Relaxed point defects in Ga4SnO8 (C2/m)

Each is one defect in a periodic cell, named by the atoms that it adds and removes. Nearby atoms may have rearranged, and its site needn't be the most stable one. Unless it was free, the lattice is the bulk crystal's, which may come from another functional.

O in place of one Ga atom (Ga19O41Sn5, charge -2, atomic moments summing to 0.9 μB), loosely relaxed in r2SCAN:
65
Lattice="-5.3541 0 7.9573 -6.0663 7.7319 -0.0532 -6.0663 -7.7319 -0.0532" pbc="T T T"
Sn -12.125 0.014 -0.09
Sn -6.102 4.642 -0.052
O -7.261 0.031 0.382
O -7.294 -3.073 0.528
O -7.286 -6.161 0.586
O -7.283 3.094 0.594
O -7.305 6.2 0.596
O -11.352 0.012 1.748
O -5.296 -4.594 1.787
O -5.146 -1.552 1.757
O -5.138 1.584 1.753
O -5.258 4.659 1.788
Ga -7.946 -3.137 2.235
Ga -8.055 -6.195 2.274
O -8.164 -0.846 2.284
Ga -8.085 2.979 2.277
Ga -8.119 6.174 2.259
O -8.992 -4.634 2.445
O -9.203 -1.782 2.404
O -9.008 4.606 2.44
O -2.975 0.008 2.521
O -9.111 1.611 2.625
Ga -10.896 1.573 2.823
Ga -4.824 -3.078 2.901
Ga -11.068 -1.508 2.869
Ga -4.924 0.02 2.863
Ga -4.843 3.112 2.883
O -6.744 -3.065 3.627
O -12.898 -1.545 3.573
O -12.826 1.564 3.569
O -6.736 3.107 3.614
O -6.595 0.034 3.753
O -10.727 -3.075 4.217
O -10.769 -0.025 4.227
O -4.58 -1.589 4.292
O -4.579 1.625 4.279
O -10.753 3.166 4.26
Ga -12.618 -3.114 4.941
Ga -6.513 -1.47 4.973
Ga -12.614 0.027 4.998
Ga -6.531 1.533 4.954
Ga -12.609 3.142 4.951
O -8.445 -1.528 5.314
O -8.446 -4.598 5.408
O -14.516 0.02 5.383
O -8.427 1.579 5.449
O -8.44 4.632 5.433
Ga -9.392 0.03 5.49
Ga -9.405 -6.152 5.597
Ga -9.423 -3.052 5.563
Ga -9.432 3.095 5.57
Ga -9.396 6.187 5.612
O -12.258 -1.571 6.025
O -12.249 1.605 6.03
O -12.245 -4.651 6.051
O -12.306 4.7 6.075
O -6.179 0.024 6.182
O -10.2 -3.054 7.241
O -10.129 0.015 7.187
O -10.178 -6.158 7.284
O -10.223 3.112 7.251
O -10.196 6.182 7.284
Sn -11.416 -4.608 7.885
Sn -11.429 -1.478 7.899
Sn -11.426 1.528 7.903

O in place of one Ga atom (Ga19O41Sn5, charge -4, atomic moments summing to 0.9 μB), loosely relaxed in r2SCAN:
65
Lattice="-5.3541 0 7.9573 -6.0663 7.7319 -0.0532 -6.0663 -7.7319 -0.0532" pbc="T T T"
Sn -12.098 0.028 -0.089
Sn -6.062 1.561 -0.046
Sn -5.943 4.673 -0.044
O -7.229 3.17 0.541
O -7.319 -6.199 0.6
O -7.409 0.083 0.628
O -7.234 6.192 0.562
O -7.417 -3.127 0.652
O -5.295 -4.518 1.7
O -5.374 -1.52 1.719
O -11.414 0 1.825
O -5.248 1.509 1.796
O -5.203 4.611 1.83
O -9.143 1.708 1.91
Ga -8.129 3.174 2.16
O -9.118 4.706 2.224
Ga -8.074 6.198 2.249
Ga -8.044 -6.203 2.324
Ga -8.141 -3.126 2.337
O -9.126 -1.6 2.41
O -2.988 0.002 2.448
Ga -8.347 0.093 2.393
O -9.082 -4.696 2.489
Ga -10.971 1.68 2.779
Ga -4.906 -3.001 2.887
Ga -4.947 -0.044 2.922
Ga -4.936 3.023 2.92
Ga -11.054 -1.575 2.963
O -12.91 -1.853 3.485
O -12.787 1.766 3.497
O -6.925 0.074 3.636
O -6.938 2.991 3.583
O -6.851 -3.089 3.673
O -9.82 0.509 3.796
O -10.658 3.206 4.058
O -4.758 -1.501 4.163
O -10.831 -3.427 4.278
O -4.757 1.519 4.28
O -10.796 -1.101 4.789
Ga -12.777 -3.181 4.899
Ga -12.66 3.076 4.927
Ga -6.478 -1.558 5.042
Ga -6.693 1.504 5.021
O -8.642 4.568 5.303
O -14.581 0.137 5.355
O -8.498 -4.577 5.484
Ga -9.52 -2.967 5.517
Ga -9.503 -6.144 5.561
O -8.337 -1.552 5.558
Ga -9.479 -0.025 5.607
Ga -9.659 3.028 5.629
O -8.502 1.566 5.707
Ga -14.735 -1.486 6.039
O -11.733 1.834 5.985
O -12.392 -4.691 6.06
O -6.167 0.003 6.146
O -12.108 4.64 6.062
O -12.862 -1.818 6.312
O -10.402 -3.009 7.166
O -10.258 -6.109 7.277
O -10.293 -0.059 7.312
O -10.049 6.249 7.383
O -10.022 3.157 7.463
Sn -11.538 -4.598 7.87
Sn -11.653 -1.499 7.88

O in place of one Sn atom (Ga20O41Sn4, charge -2), loosely relaxed in r2SCAN:
65
Lattice="-5.3541 0 7.9573 -6.0663 7.7319 -0.0532 -6.0663 -7.7319 -0.0532" pbc="T T T"
Sn -6.149 4.818 -0.049
O -7.294 -0.023 0.533
O -11.912 0.112 0.55
O -7.169 -6.292 0.648
O -7.212 -3.168 0.56
O -7.293 3.088 0.595
O -7.672 5.882 0.564
O -5.184 -1.537 1.741
O -11.264 0.021 1.715
O -5.221 1.533 1.737
O -5.182 -4.636 1.811
O -5.253 4.628 1.799
Ga -8.047 -3.118 2.21
Ga -8.077 -0.02 2.209
Ga -8.06 -6.226 2.254
O -9.029 -4.665 2.348
Ga -8.078 3.109 2.255
Ga -8.127 6.145 2.25
O -9.061 -1.571 2.383
O -2.984 -0.006 2.537
O -9.027 1.535 2.451
O -9.074 4.593 2.64
Ga -4.9 -3.054 2.903
Ga -10.949 -1.651 2.908
Ga -4.89 0.003 2.889
Ga -10.89 1.637 2.931
Ga -4.885 3.06 2.864
O -12.839 -1.534 3.542
O -6.775 -0.008 3.514
O -12.797 1.496 3.525
O -6.758 -3.088 3.564
O -6.781 3.096 3.634
O -10.725 -3.11 4.24
O -10.705 -0.01 4.155
O -4.638 1.585 4.218
O -4.658 -1.542 4.271
O -10.748 3.082 4.278
Ga -12.663 -0.01 4.917
Ga -12.65 -3.121 4.979
Ga -12.618 3.13 4.952
Ga -6.54 -1.453 5.07
Ga -6.553 1.529 5.056
O -8.434 -4.615 5.173
O -8.484 -1.533 5.327
O -14.547 -0.004 5.275
O -8.505 1.59 5.379
O -8.47 4.678 5.428
Ga -9.423 -6.168 5.553
Ga -9.387 -3.111 5.58
Ga -9.421 0.017 5.559
Ga -9.442 3.145 5.639
Ga -9.502 6.231 5.674
O -12.269 -1.544 6.033
O -6.183 0.05 6.042
O -12.305 1.542 6.03
O -12.294 4.669 6.029
O -12.268 -4.652 6.092
O -10.187 -3.075 7.23
O -10.241 0.019 7.214
O -9.793 -5.869 7.255
O -10.28 3.15 7.268
O -10.103 6.136 7.365
Sn -11.287 -4.785 7.882
Sn -11.41 -1.578 7.873
Sn -11.457 1.584 7.872

O in place of one Sn atom (Ga20O41Sn4, charge -4), loosely relaxed in r2SCAN:
65
Lattice="-5.3541 0 7.9573 -6.0663 7.7319 -0.0532 -6.0663 -7.7319 -0.0532" pbc="T T T"
Sn -6.021 -4.823 -0.027
Sn -6.133 -1.579 -0.038
Sn -6.131 1.572 -0.038
Sn -6.019 4.825 -0.028
O -7.429 -6.068 0.555
O -7.272 -3.141 0.6
O -7.345 -0.001 0.599
O -7.266 3.142 0.599
O -7.418 6.078 0.555
O -5.259 -1.536 1.792
O -11.125 0.004 1.801
O -5.255 1.539 1.791
O -5.254 -4.62 1.865
O -5.247 4.623 1.862
Ga -8.044 -6.208 2.215
Ga -8.081 -3.147 2.241
Ga -8.182 0.001 2.25
Ga -8.079 3.15 2.241
Ga -8.043 6.21 2.211
O -9.066 -4.663 2.471
O -9.012 -1.601 2.539
O -2.992 0 2.521
O -9.01 1.604 2.539
O -9.066 4.665 2.46
Ga -10.965 -1.505 2.817
Ga -10.962 1.51 2.82
Ga -4.875 -3.091 2.928
Ga -4.889 0.001 2.909
Ga -4.875 3.093 2.927
O -6.792 -3.097 3.616
O -12.847 -1.525 3.571
O -6.839 0.002 3.584
O -12.847 1.527 3.573
O -6.789 3.1 3.612
O -10.757 -3.08 4.283
O -4.699 -1.57 4.261
O -4.699 1.567 4.262
O -10.756 3.081 4.284
O -10.75 -0.001 4.365
Ga -12.651 -3.078 4.973
Ga -6.595 -1.596 4.952
Ga -12.678 -0.001 4.952
Ga -6.597 1.593 4.951
Ga -12.655 3.076 4.972
O -8.488 -4.654 5.228
O -8.485 4.651 5.218
O -14.549 0.001 5.289
O -8.476 -1.553 5.449
O -8.477 1.553 5.449
Ga -9.436 -3.149 5.631
Ga -9.436 3.151 5.635
Ga -9.551 -6.254 5.723
Ga -9.444 -0.001 5.659
Ga -9.546 6.252 5.717
O -6.236 -0.001 6.016
O -12.267 -4.656 6.06
O -12.367 -1.539 6.103
O -12.365 1.538 6.102
O -12.267 4.651 6.062
O -4.824 0.001 6.452
O -10.265 -3.04 7.264
O -10.266 -0.004 7.314
O -10.265 3.037 7.267
O -9.674 -5.648 7.41
O -9.672 5.637 7.401

O in place of one Sn atom (Ga20O41Sn4, charge -6), loosely relaxed in r2SCAN:
65
Lattice="-5.3541 0 7.9573 -6.0663 7.7319 -0.0532 -6.0663 -7.7319 -0.0532" pbc="T T T"
Sn -6.052 -1.567 -0.052
Sn -5.94 -4.825 0.02
Sn -6.053 4.818 -0.015
O -7.398 -6.033 0.578
O -7.193 -3.135 0.612
O -7.271 0.002 0.591
O -7.244 3.122 0.591
O -7.475 6.008 0.614
O -5.216 -1.512 1.793
O -11.264 0.014 1.844
O -5.243 1.536 1.755
O -5.176 4.648 1.824
O -5.191 -4.635 1.896
Ga -8.023 -6.183 2.241
Ga -8.081 -3.126 2.229
Ga -8.083 3.157 2.237
Ga -8.05 0.017 2.283
Ga -8.034 6.209 2.282
O -9.066 -4.64 2.434
O -8.999 -1.548 2.357
O -8.991 1.573 2.442
O -2.973 0.016 2.546
O -9.084 4.669 2.499
Ga -10.927 -1.494 2.833
Ga -10.915 1.483 2.883
Ga -4.936 3.098 2.928
Ga -4.894 -3.073 2.954
Ga -4.883 0.039 2.963
O -6.806 3.247 3.545
O -6.79 -3.129 3.591
O -12.821 -1.517 3.597
O -6.764 -0.038 3.636
O -12.826 1.545 3.591
O -4.672 1.646 4.177
O -10.82 -3.12 4.254
O -4.749 -1.6 4.278
O -10.77 3.106 4.294
O -10.648 0.028 4.389
Ga -12.697 -3.139 4.939
Ga -12.583 -0.03 4.974
Ga -12.665 3.065 4.955
O -8.66 -1.773 5.051
Ga -6.719 -1.602 5.05
O -8.494 -4.717 5.198
O -14.46 -0.001 5.29
O -8.455 1.71 5.291
O -8.505 4.753 5.3
Ga -6.401 1.247 5.456
Ga -9.518 -3.261 5.585
Ga -9.417 3.209 5.599
Ga -9.528 -6.286 5.727
Ga -9.122 -0.022 5.691
Ga -9.653 6.408 5.73
O -12.202 -4.71 6.101
O -12.3 -1.59 6.102
O -4.859 0.213 6.114
O -12.338 1.539 6.104
O -12.336 4.623 6.085
O -7.279 -0.22 6.231
O -10.193 -3.05 7.282
O -10.199 -0.001 7.257
O -10.239 3.092 7.255
O -9.598 -5.628 7.43
O -9.818 5.798 7.401
Sn -11.416 1.577 7.882

O in place of one Sn atom (Ga20O41Sn4, charge -1, atomic moments summing to 2.6 μB), loosely relaxed in r2SCAN:
65
Lattice="-5.3541 0 7.9573 -6.0663 7.7319 -0.0532 -6.0663 -7.7319 -0.0532" pbc="T T T"
O -11.792 0 0.549
O -7.443 -6.073 0.559
O -7.271 -3.119 0.568
O -7.291 0.003 0.565
O -7.271 3.126 0.57
O -7.44 6.083 0.558
O -11.167 0.002 1.678
O -5.215 -4.634 1.798
O -5.22 -1.527 1.766
O -5.222 1.533 1.766
O -5.214 4.64 1.796
Ga -8.085 -6.183 2.219
Ga -8.074 -3.118 2.215
Ga -8.076 0.002 2.237
Ga -8.075 3.123 2.217
Ga -8.084 6.189 2.219
O -9.06 -4.634 2.509
O -9.035 -1.554 2.455
O -2.976 0.003 2.55
O -9.034 1.558 2.454
O -9.059 4.64 2.512
Ga -4.887 -3.068 2.864
Ga -10.907 -1.67 2.939
Ga -4.872 0.002 2.897
Ga -10.907 1.673 2.938
Ga -4.887 3.073 2.862
O -12.802 -1.513 3.517
O -12.804 1.522 3.518
O -6.772 -3.081 3.585
O -6.795 0.002 3.592
O -6.77 3.086 3.586
O -10.706 0.002 4.144
O -10.729 -3.11 4.27
O -4.693 -1.516 4.297
O -4.693 1.515 4.298
O -10.729 3.11 4.271
Ga -12.658 0.001 4.905
Ga -12.626 -3.103 4.969
Ga -6.587 -1.588 4.955
Ga -6.586 1.591 4.956
Ga -12.627 3.102 4.967
O -8.45 -4.642 5.293
O -14.534 0.001 5.265
O -8.449 4.643 5.294
O -8.478 -1.542 5.394
O -8.477 1.544 5.393
Ga -9.435 -6.194 5.616
Ga -9.409 -3.123 5.63
Ga -9.458 0.001 5.564
Ga -9.409 3.123 5.631
Ga -9.433 6.193 5.616
O -12.305 -4.648 6.044
O -12.278 -1.531 6.031
O -12.281 1.532 6.033
O -12.304 4.649 6.042
O -6.128 0.003 6.06
O -10.249 0.001 7.229
O -9.976 -6.004 7.299
O -10.24 -3.112 7.259
O -10.239 3.114 7.26
O -9.976 6.007 7.297
Sn -11.423 -4.791 7.886
Sn -11.442 -1.58 7.885
Sn -11.443 1.585 7.885
Sn -11.424 4.795 7.885

O in place of one Sn atom (Ga20O41Sn4, charge -3, atomic moments summing to 0.9 μB), loosely relaxed in r2SCAN:
65
Lattice="-5.3541 0 7.9573 -6.0663 7.7319 -0.0532 -6.0663 -7.7319 -0.0532" pbc="T T T"
Sn -6.044 -4.808 -0.029
Sn -6.113 -1.57 -0.03
Sn -6.11 1.572 -0.03
Sn -6.047 4.806 -0.028
O -7.463 -6.054 0.538
O -7.464 6.055 0.537
O -7.27 -3.129 0.597
O -7.311 0.002 0.627
O -7.269 3.13 0.598
O -5.244 -4.628 1.849
O -5.248 -1.538 1.806
O -11.246 0 1.816
O -5.247 1.539 1.808
O -5.24 4.629 1.848
Ga -8.037 -6.206 2.21
Ga -8.095 -3.141 2.23
Ga -8.095 3.14 2.231
Ga -8.038 6.207 2.21
Ga -8.128 0.001 2.278
O -9.058 -4.661 2.505
O -9.008 -1.579 2.525
O -2.977 0 2.546
O -9.01 1.579 2.525
O -9.058 4.661 2.504
Ga -10.969 -1.503 2.806
Ga -10.971 1.502 2.803
Ga -4.868 -3.103 2.915
Ga -4.861 0 2.905
Ga -4.867 3.103 2.917
O -6.789 -3.103 3.596
O -12.865 -1.542 3.595
O -12.863 1.542 3.595
O -6.79 3.104 3.597
O -6.802 0.002 3.651
O -10.747 -3.076 4.279
O -4.692 -1.573 4.284
O -4.692 1.57 4.29
O -10.747 3.074 4.278
O -10.754 -0.002 4.356
Ga -6.608 -1.66 4.914
Ga -6.607 1.658 4.916
Ga -12.635 -3.06 4.968
Ga -12.674 0 4.953
Ga -12.634 3.06 4.967
O -8.461 -4.614 5.277
O -14.572 0 5.307
O -8.463 4.614 5.284
O -8.461 -1.539 5.448
O -8.461 1.538 5.449
Ga -9.442 -3.115 5.633
Ga -9.443 3.113 5.633
Ga -9.468 -6.176 5.677
Ga -9.454 -0.001 5.651
Ga -9.471 6.178 5.669
O -12.26 -4.644 6.052
O -12.355 -1.533 6.112
O -6.217 -0.006 6.06
O -12.352 1.532 6.111
O -12.257 4.642 6.052
O -4.908 -0.006 6.311
O -10.255 -3.059 7.276
O -10.242 0 7.318
O -10.252 3.062 7.278
O -9.781 -5.785 7.395
O -9.793 5.803 7.392

O in place of one Sn atom (Ga20O41Sn4, charge -5, atomic moments summing to 0.9 μB), loosely relaxed in r2SCAN:
65
Lattice="-5.3541 0 7.9573 -6.0663 7.7319 -0.0532 -6.0663 -7.7319 -0.0532" pbc="T T T"
Sn -6.012 -4.863 0.002
Sn -5.997 -1.597 -0.049
Sn -6.082 4.815 -0.006
O -7.478 -6.032 0.576
O -7.194 -3.128 0.61
O -7.237 -0.029 0.558
O -7.253 3.093 0.618
O -7.523 6.013 0.588
O -5.153 -1.549 1.795
O -11.326 -0.002 1.834
O -5.186 1.534 1.763
O -5.205 -4.644 1.867
O -5.269 4.625 1.863
Ga -8.074 -3.132 2.223
Ga -8.103 -0.012 2.197
Ga -8.023 -6.198 2.259
Ga -8.086 3.119 2.262
Ga -8.029 6.201 2.281
O -9.033 -1.576 2.365
O -9.024 1.55 2.406
O -9.059 -4.643 2.499
O -2.964 0.006 2.589
O -9.055 4.644 2.554
Ga -10.948 -1.498 2.826
Ga -4.88 0.008 2.934
Ga -10.938 1.474 2.854
Ga -4.905 3.085 2.924
Ga -4.887 -3.09 2.959
O -6.786 -0.01 3.502
O -6.793 -3.083 3.595
O -12.817 -1.545 3.611
O -12.825 1.57 3.604
O -6.803 3.09 3.62
O -4.722 1.581 4.245
O -10.805 -3.145 4.251
O -10.792 3.166 4.284
O -4.75 -1.512 4.352
O -10.636 0.029 4.369
Ga -12.675 -3.097 4.966
Ga -6.684 -1.563 5.018
Ga -12.539 -0.014 4.979
Ga -12.66 3.085 4.97
Ga -6.62 1.532 5.078
O -8.623 -1.73 5.161
O -8.574 1.773 5.242
O -8.495 -4.707 5.266
O -14.412 -0.001 5.288
O -8.483 4.765 5.301
Ga -9.515 -3.228 5.588
Ga -9.484 3.282 5.628
Ga -9.485 -6.285 5.657
Ga -9.095 0.022 5.694
Ga -9.552 6.378 5.797
O -7.121 -0.025 6.022
O -12.24 -4.666 6.089
O -12.242 -1.578 6.106
O -12.305 1.554 6.107
O -12.339 4.651 6.085
O -4.703 0.172 6.352
O -10.186 -3.141 7.296
O -10.147 -0.011 7.271
O -10.258 3.094 7.281
O -9.717 -5.83 7.431
O -9.773 5.699 7.44
Sn -11.397 1.56 7.897

O in place of one Sn atom (Ga20O41Sn4, charge +1, atomic moments summing to 0.8 μB), loosely relaxed in r2SCAN:
65
Lattice="-5.3541 0 7.9573 -6.0663 7.7319 -0.0532 -6.0663 -7.7319 -0.0532" pbc="T T T"
Sn -6.052 -1.569 -0.046
Sn -6.053 1.571 -0.047
O -7.431 -6.154 0.507
O -7.439 6.147 0.507
O -7.265 -3.134 0.558
O -7.249 0.001 0.615
O -7.264 3.136 0.559
O -5.185 -4.67 1.76
O -5.251 -1.541 1.823
O -11.371 0 1.809
O -5.251 1.542 1.823
O -5.185 4.672 1.759
Ga -8.04 -6.218 2.238
Ga -8.089 -3.124 2.195
Ga -8.088 3.124 2.196
Ga -8.04 6.216 2.238
Ga -8.027 0 2.285
O -9.028 -4.672 2.465
O -8.998 -1.546 2.453
O -8.998 1.546 2.454
O -9.028 4.67 2.47
O -2.965 -0.001 2.553
Ga -4.855 -3.119 2.843
Ga -4.856 3.121 2.841
Ga -10.888 -1.582 2.886
Ga -4.845 -0.001 2.927
Ga -10.888 1.582 2.885
O -12.798 -1.519 3.544
O -12.798 1.521 3.543
O -6.777 -3.158 3.558
O -6.776 3.158 3.559
O -6.798 -0.001 3.755
O -10.701 -3.101 4.225
O -10.687 0 4.245
O -10.701 3.1 4.226
O -4.71 -1.507 4.329
O -4.709 1.502 4.33
Ga -6.611 -1.714 4.838
Ga -6.609 1.713 4.839
Ga -12.614 -3.056 4.965
Ga -12.6 0 4.954
Ga -12.614 3.055 4.964
O -14.504 0 5.297
O -8.456 -4.662 5.383
O -8.435 -1.553 5.421
O -8.434 1.554 5.42
O -8.456 4.662 5.384
Ga -9.422 -6.211 5.593
Ga -9.418 -3.113 5.613
Ga -9.412 0 5.61
Ga -9.418 3.113 5.612
Ga -9.422 6.211 5.592
O -12.273 -4.639 6.031
O -12.275 4.638 6.03
O -12.25 -1.538 6.068
O -12.252 1.537 6.068
O -6.269 0.003 6.397
O -10.187 -6.25 7.271
O -10.215 -3.139 7.271
O -10.192 0.001 7.283
O -10.215 3.14 7.269
O -10.194 6.257 7.268
O -5.643 0.005 7.465
Sn -11.427 -4.748 7.889
Sn -11.427 4.749 7.887

Ga in place of one O atom (Ga21O39Sn5, charge +1), relaxed in r2SCAN:
65
Lattice="-5.3541 0 7.9573 -6.0663 7.7319 -0.0532 -6.0663 -7.7319 -0.0532" pbc="T T T"
Sn -6.045 -4.602 -0.035
Sn -5.983 -1.467 -0.01
Sn -5.982 1.471 -0.012
Sn -6.043 4.609 -0.035
Ga -9.57 0.021 0.196
O -7.337 -6.116 0.621
O -7.223 -3.051 0.625
O -7.22 3.058 0.627
O -7.338 6.121 0.624
O -11.198 0.006 1.575
O -5.139 -4.674 1.768
O -5.056 -1.562 1.792
O -5.059 1.568 1.793
O -5.139 4.681 1.77
Ga -7.843 0.001 2.033
Ga -8.061 -6.153 2.336
Ga -8.029 -3.062 2.289
Ga -8.029 3.068 2.289
Ga -8.063 6.16 2.338
O -8.956 1.501 2.45
O -8.986 -4.598 2.543
O -8.955 -1.495 2.456
O -8.986 4.603 2.544
O -2.898 0.004 2.588
Ga -4.827 -3.123 2.9
Ga -10.874 -1.536 2.865
Ga -4.804 0.002 2.906
Ga -10.876 1.545 2.867
Ga -4.829 3.13 2.9
O -6.692 0.003 3.544
O -6.706 -3.11 3.622
O -12.779 -1.529 3.582
O -12.779 1.535 3.582
O -6.706 3.117 3.622
O -10.697 -3.074 4.244
O -10.695 0.003 4.178
O -10.695 3.079 4.243
O -4.639 -1.541 4.294
O -4.64 1.548 4.293
Ga -6.538 -1.569 4.944
Ga -6.539 1.575 4.944
Ga -12.578 -3.074 4.999
Ga -12.588 0.002 4.965
Ga -12.576 3.08 4.998
O -8.422 -1.573 5.319
O -8.424 1.578 5.313
O -14.515 0.002 5.385
O -8.423 -4.648 5.453
Ga -9.338 0.002 5.493
O -8.425 4.654 5.453
Ga -9.421 -6.173 5.559
Ga -9.393 -3.094 5.597
Ga -9.393 3.099 5.597
Ga -9.423 6.178 5.564
O -12.224 -4.65 6.08
O -12.254 -1.511 6.114
O -6.313 0.003 6.059
O -12.253 1.516 6.112
O -12.218 4.654 6.078
O -10.034 0.001 7.203
O -10.235 -6.29 7.27
O -10.184 -3.071 7.268
O -10.183 3.075 7.268
O -10.238 6.295 7.271
Sn -5.669 0 7.919

Ga in place of one O atom (Ga21O39Sn5, charge +3), loosely relaxed in r2SCAN:
65
Lattice="-5.3541 0 7.9573 -6.0663 7.7319 -0.0532 -6.0663 -7.7319 -0.0532" pbc="T T T"
Sn -11.995 -0.04 -0.053
O -7.347 -3.09 0.523
O -7.257 -0.024 0.541
O -1.463 1.347 0.498
O -7.339 3.046 0.531
O -7.414 6.276 0.507
O -5.395 -4.678 1.73
O -5.34 4.609 1.729
O -5.226 -1.563 1.757
O -11.262 -0.021 1.816
O -5.211 1.509 1.753
Ga -8.089 -3.127 2.216
Ga -8.092 -0.026 2.206
Ga -8.095 3.073 2.217
Ga -8.105 -6.229 2.273
Ga -8.093 6.15 2.273
O -9.052 -4.673 2.407
O -9.073 4.61 2.406
O -9.055 -1.574 2.467
O -2.996 -0.041 2.521
O -9.06 1.522 2.465
Ga -10.957 -1.671 2.779
Ga -10.962 1.615 2.785
Ga -4.889 3.059 2.847
Ga -4.911 -3.108 2.854
Ga -4.895 -0.029 2.886
O -6.808 -3.108 3.59
O -12.818 -1.524 3.559
O -6.816 -0.015 3.616
O -12.828 1.468 3.555
O -6.799 3.067 3.579
O -10.724 -3.121 4.192
O -10.733 3.07 4.184
O -4.726 -1.549 4.278
O -4.71 1.507 4.275
Ga -12.63 -3.104 4.929
Ga -6.62 -1.59 4.909
Ga -6.594 1.556 4.877
Ga -12.641 3.066 4.937
Ga -12.782 -0.018 4.962
Ga -9.905 -0.04 5.049
O -8.474 4.617 5.342
O -8.477 -4.653 5.36
O -14.609 -0.017 5.39
O -8.523 -1.415 5.55
Ga -9.475 6.136 5.548
Ga -9.474 -6.171 5.56
Ga -9.412 -3.076 5.581
O -8.516 1.4 5.554
Ga -9.428 3.056 5.573
O -12.389 -4.684 6.019
O -12.181 -1.516 6.01
O -12.196 1.482 6.01
O -12.37 4.637 6.023
O -6.375 -0.018 6.217
Ga -8.069 0.14 7.098
O -10.256 -3.148 7.224
O -9.989 -0.002 7.229
O -10.251 3.1 7.224
O -10.244 6.129 7.243
O -10.272 -6.182 7.251
Sn -11.541 -4.652 7.824
Sn -11.531 4.613 7.839
Sn -11.405 -1.58 7.883
Sn -11.414 1.537 7.885

Ga in place of one O atom (Ga21O39Sn5, charge +5), loosely relaxed in r2SCAN:
65
Lattice="-5.3541 0 7.9573 -6.0663 7.7319 -0.0532 -6.0663 -7.7319 -0.0532" pbc="T T T"
Sn -6.062 -1.578 0.154
O -7.555 -0.146 0.152
O -7.265 -6.151 0.506
O -7.312 -3.109 0.524
O -7.297 3.095 0.451
Ga -9.364 -0.325 0.638
O -7.184 6.146 0.606
O -5.115 -4.565 1.645
O -11.067 -0.027 1.555
O -5.28 1.447 1.67
O -5.124 -1.561 1.842
O -5.2 4.611 1.774
Ga -8.115 -6.161 2.128
O -9.011 1.364 2.149
Ga -8.065 2.994 2.111
Ga -8.023 -3.106 2.243
O -9.013 -1.481 2.237
Ga -8.056 6.151 2.24
O -9.039 -4.62 2.421
O -2.901 -0.012 2.487
O -8.928 4.575 2.478
Ga -10.916 1.66 2.697
Ga -4.863 2.983 2.748
Ga -4.765 -3.112 2.902
Ga -10.96 -1.639 2.886
Ga -4.801 0.002 2.874
Ga -8.488 0.004 3.33
O -12.762 1.564 3.339
O -6.769 2.963 3.489
O -6.726 -3.101 3.596
O -6.702 -0.051 3.647
O -12.791 -1.496 3.662
O -10.509 -0.059 4.102
O -10.651 3.073 4.129
O -10.783 -3.084 4.221
O -4.601 1.51 4.206
O -4.559 -1.56 4.286
Ga -12.706 0.202 4.636
Ga -12.665 -3.359 4.71
Ga -12.566 3.166 4.924
Ga -6.439 -1.583 4.96
Ga -6.458 1.458 4.966
O -8.459 -1.507 5.161
O -8.477 1.426 5.16
O -8.407 -4.621 5.367
O -14.428 0.005 5.37
O -8.352 4.61 5.434
Ga -9.381 -6.176 5.529
Ga -9.397 -3.088 5.488
Ga -9.378 3.048 5.53
Ga -9.327 6.173 5.549
Ga -9.442 -0.047 5.747
O -12.172 1.53 5.872
O -12.254 -4.727 5.983
O -12.125 4.678 6.048
O -6.212 -0.062 6.096
O -10.38 -2.968 7.061
O -10.131 -6.252 7.241
O -10.185 3.013 7.196
O -15.962 -1.4 7.322
O -10.36 -0.089 7.27
Sn -11.383 -4.635 7.806
Sn -11.538 1.517 7.803
Sn -5.46 0.005 7.894
Sn -11.317 4.609 7.886

Ga in place of one O atom (Ga21O39Sn5, charge -1), loosely relaxed in r2SCAN:
65
Lattice="-5.3541 0 7.9573 -6.0663 7.7319 -0.0532 -6.0663 -7.7319 -0.0532" pbc="T T T"
Sn -6.056 -4.59 -0.043
Ga -8.753 0.581 -0.037
Sn -6.057 4.616 -0.045
Sn -6.108 -1.388 0.062
O -7.281 -6.163 0.574
O -7.283 -3.095 0.632
O -7.288 3.125 0.607
O -7.283 6.179 0.598
O -5.117 -4.665 1.745
O -11.246 -0.015 1.697
O -5.049 -1.577 1.801
O -5.169 1.551 1.81
O -5.211 4.641 1.798
Ga -8.062 -6.192 2.247
Ga -7.989 -0.229 2.182
Ga -8.061 -3.12 2.303
Ga -8.021 3.036 2.294
Ga -8.058 6.167 2.276
O -9.028 -4.662 2.499
O -8.951 1.467 2.485
O -8.963 4.604 2.511
O -2.931 -0.009 2.562
O -9.069 -1.669 2.728
Ga -10.869 1.523 2.834
Ga -4.798 -3.125 2.885
Ga -10.946 -1.559 2.866
Ga -4.853 -0.005 2.896
Ga -4.876 3.098 2.904
O -12.799 1.547 3.494
O -6.696 -3.122 3.601
O -12.825 -1.528 3.589
O -6.73 -0.041 3.636
O -6.743 3.086 3.652
O -10.699 -0.007 4.207
O -10.658 3.099 4.183
O -10.77 -3.11 4.296
O -4.62 -1.548 4.3
O -4.668 1.543 4.292
Ga -12.579 0.027 4.91
Ga -12.585 3.125 4.9
Ga -12.608 -3.073 5.028
Ga -6.51 -1.551 4.997
Ga -6.556 1.55 4.989
O -8.44 1.559 5.339
O -8.448 -4.605 5.405
O -8.395 -1.581 5.377
O -14.521 0.03 5.385
O -8.446 4.64 5.44
Ga -9.436 -6.134 5.528
Ga -9.354 -0.022 5.535
Ga -9.438 -3.058 5.625
Ga -9.421 3.081 5.589
Ga -9.419 6.184 5.591
O -12.174 1.6 5.911
O -12.283 -4.65 6.098
O -12.327 -1.479 6.122
O -6.204 0.007 6.123
O -12.217 4.641 6.057
O -10.185 -6.178 7.247
O -9.971 -0.047 7.237
O -10.263 -3.018 7.273
O -10.194 3.068 7.27
O -10.191 6.194 7.278
Sn -11.388 1.452 7.864
Sn -5.393 0.002 7.955
